Relaxed structures from a DFT study of HfI4 adsorbed on bare RuAl(110)

They can include metastable forms and reference structures, such as a clean host or a free molecule. Learned potentials proposed many of the starting structures, and made any amorphous part.

A slab (Al32HfI4Ru32), relaxed in r2SCAN+rVV10 with the first 32 atoms held:
69
Lattice="11.9071 0 0 -5.9535 8.4196 0 0 0 27" pbc="T T F"
Al 1.488 0 5
Al 4.465 0 5
Al 7.442 0 5
Al 10.419 0 5
Ru 0 2.105 5
Ru 2.977 2.105 5
Ru 5.954 2.105 5
Ru 8.93 2.105 5
Al -1.488 4.21 5
Al 1.488 4.21 5
Al 4.465 4.21 5
Al 7.442 4.21 5
Ru -2.977 6.315 5
Ru 0 6.315 5
Ru 2.977 6.315 5
Ru 5.954 6.315 5
Ru 0 0 7.105
Ru 2.977 0 7.105
Ru 5.954 0 7.105
Ru 8.93 0 7.105
Al -1.488 2.105 7.105
Al 1.488 2.105 7.105
Al 4.465 2.105 7.105
Al 7.442 2.105 7.105
Ru -2.977 4.21 7.105
Ru 0 4.21 7.105
Ru 2.977 4.21 7.105
Ru 5.954 4.21 7.105
Al -4.465 6.315 7.105
Al -1.488 6.315 7.105
Al 1.488 6.315 7.105
Al 4.465 6.315 7.105
Al 1.489 -0.001 9.201
Al 4.491 0.003 9.162
Ru -0.004 2.1 9.187
Ru 2.979 2.102 9.187
Ru 5.957 2.111 9.204
Ru 8.928 2.108 9.2
Al -1.488 4.209 9.236
Al 1.486 4.222 9.195
Al 4.465 4.21 9.235
Al 7.444 4.197 9.197
Ru -2.972 6.318 9.187
Ru 0.003 6.311 9.199
Ru 2.972 6.309 9.202
Ru 5.952 6.317 9.186
Al 4.44 8.417 9.162
Al 7.442 0.001 9.258
Al 1.487 2.023 11.173
Al -4.463 6.393 11.171
Ru 5.8 0.013 11.339
Al 7.455 1.967 11.306
Al -1.496 2.236 11.258
Al 4.46 2.253 11.261
Ru 0.103 4.229 11.343
Ru 2.864 4.239 11.339
Ru 6.064 4.182 11.342
Ru 8.829 4.19 11.345
Al -1.479 6.181 11.254
Al 4.469 6.168 11.255
Al 1.474 6.453 11.304
Ru 3.13 8.407 11.34
Ru 3.058 0.005 11.378
Ru 5.873 8.413 11.377
Hf -4.463 8.418 13.345
I 1.495 3.257 13.729
I 7.44 5.172 13.729
I 10.486 0.03 13.898
I -1.55 8.407 13.897

A slab (Al32HfI4Ru32), relaxed in rev-vdW-DF2 with the first 32 atoms held:
69
Lattice="11.9714 0 0 -5.9857 8.465 0 0 0 27.1458" pbc="T T F"
Al 1.496 0 5.027
Al 4.489 0 5.027
Al 7.482 0 5.027
Al 10.475 0 5.027
Ru 0 2.116 5.027
Ru 2.993 2.116 5.027
Ru 5.986 2.116 5.027
Ru 8.978 2.116 5.027
Al -1.496 4.233 5.027
Al 1.496 4.233 5.027
Al 4.489 4.233 5.027
Al 7.482 4.233 5.027
Ru -2.993 6.349 5.027
Ru 0 6.349 5.027
Ru 2.993 6.349 5.027
Ru 5.986 6.349 5.027
Ru 0 0 7.143
Ru 2.993 0 7.143
Ru 5.986 0 7.143
Ru 8.978 0 7.143
Al -1.496 2.116 7.143
Al 1.496 2.116 7.143
Al 4.489 2.116 7.143
Al 7.482 2.116 7.143
Ru -2.993 4.233 7.143
Ru 0 4.233 7.143
Ru 2.993 4.233 7.143
Ru 5.986 4.233 7.143
Al -4.489 6.349 7.143
Al -1.496 6.349 7.143
Al 1.496 6.349 7.143
Al 4.489 6.349 7.143
Al 10.473 0.013 9.238
Ru 2.989 2.119 9.232
Ru 5.992 2.12 9.232
Ru 8.982 2.114 9.249
Al 1.474 4.231 9.208
Al 4.489 4.233 9.25
Al 7.505 4.235 9.208
Ru 2.986 6.346 9.233
Ru 5.99 6.347 9.232
Ru -0.003 6.352 9.249
Al -1.494 8.453 9.237
Al 1.496 0.001 9.285
Al 7.482 0.001 9.286
Ru -0.005 2.111 9.252
Al -1.496 4.233 9.304
Ru -2.988 6.354 9.252
Al 4.49 2.197 11.228
Al 4.489 6.269 11.228
Al 1.504 1.966 11.339
Al 7.489 1.979 11.335
Al -4.497 6.501 11.339
Al 1.49 6.488 11.336
Ru 9.086 0.021 11.391
Ru 11.855 0.031 11.388
Al -1.51 2.261 11.388
Ru 0.157 4.221 11.386
Ru 2.912 4.228 11.431
Ru 6.066 4.239 11.431
Ru 8.822 4.246 11.386
Al -1.483 6.206 11.388
Ru -2.876 8.436 11.387
Ru -0.108 8.446 11.391
Hf 4.489 4.232 13.401
I 4.49 0.933 13.787
I 4.488 7.536 13.786
I 7.43 4.206 13.959
I 1.548 4.261 13.96

A slab (Al32HfI4Ru32), relaxed in vdW-DF2 with the first 32 atoms held:
69
Lattice="12.2309 0 0 -6.1155 8.6486 0 0 0 27.7344" pbc="T T F"
Al 1.528 0 5.136
Al 4.586 0 5.136
Al 7.644 0 5.136
Al 10.702 0 5.136
Ru 0 2.162 5.136
Ru 3.058 2.162 5.136
Ru 6.116 2.162 5.136
Ru 9.173 2.162 5.136
Al -1.529 4.324 5.136
Al 1.529 4.324 5.136
Al 4.586 4.324 5.136
Al 7.644 4.324 5.136
Ru -3.058 6.487 5.136
Ru 0 6.487 5.136
Ru 3.058 6.487 5.136
Ru 6.116 6.487 5.136
Ru 0 0 7.298
Ru 3.058 0 7.298
Ru 6.116 0 7.298
Ru 9.173 0 7.298
Al -1.528 2.162 7.298
Al 1.529 2.162 7.298
Al 4.586 2.162 7.298
Al 7.644 2.162 7.298
Ru -3.058 4.324 7.298
Ru 0 4.324 7.298
Ru 3.058 4.324 7.298
Ru 6.116 4.324 7.298
Al -4.586 6.487 7.298
Al -1.528 6.487 7.298
Al 1.529 6.487 7.298
Al 4.586 6.487 7.298
Al 10.699 0.008 9.422
Ru -0.007 2.158 9.444
Ru 3.057 2.17 9.438
Ru 6.118 2.172 9.44
Ru 9.179 2.16 9.441
Al 1.504 4.323 9.4
Al 7.669 4.327 9.4
Ru -3.05 6.492 9.444
Ru -0.006 6.489 9.442
Ru 3.055 6.478 9.44
Ru 6.117 6.48 9.438
Al -1.526 8.642 9.422
Al 1.529 0.001 9.474
Al 7.644 0.001 9.476
Al -1.529 4.325 9.507
Al 4.587 4.325 9.464
Al 4.583 2.254 11.491
Al 4.59 6.396 11.492
Ru 9.285 0.023 11.619
Ru 12.114 0.038 11.614
Al 1.535 2.003 11.564
Al 7.659 2.013 11.562
Al -1.546 2.316 11.626
Ru 0.162 4.312 11.625
Ru 9.012 4.338 11.625
Al -1.512 6.335 11.627
Al -4.592 6.647 11.564
Al 1.514 6.637 11.562
Ru -2.94 8.613 11.614
Ru -0.112 8.627 11.619
Ru 2.966 4.323 11.696
Ru 6.207 4.327 11.696
Hf 4.586 4.324 13.756
I 4.581 1.192 14.366
I 4.591 7.46 14.365
I 1.611 4.341 14.465
I 7.562 4.309 14.465
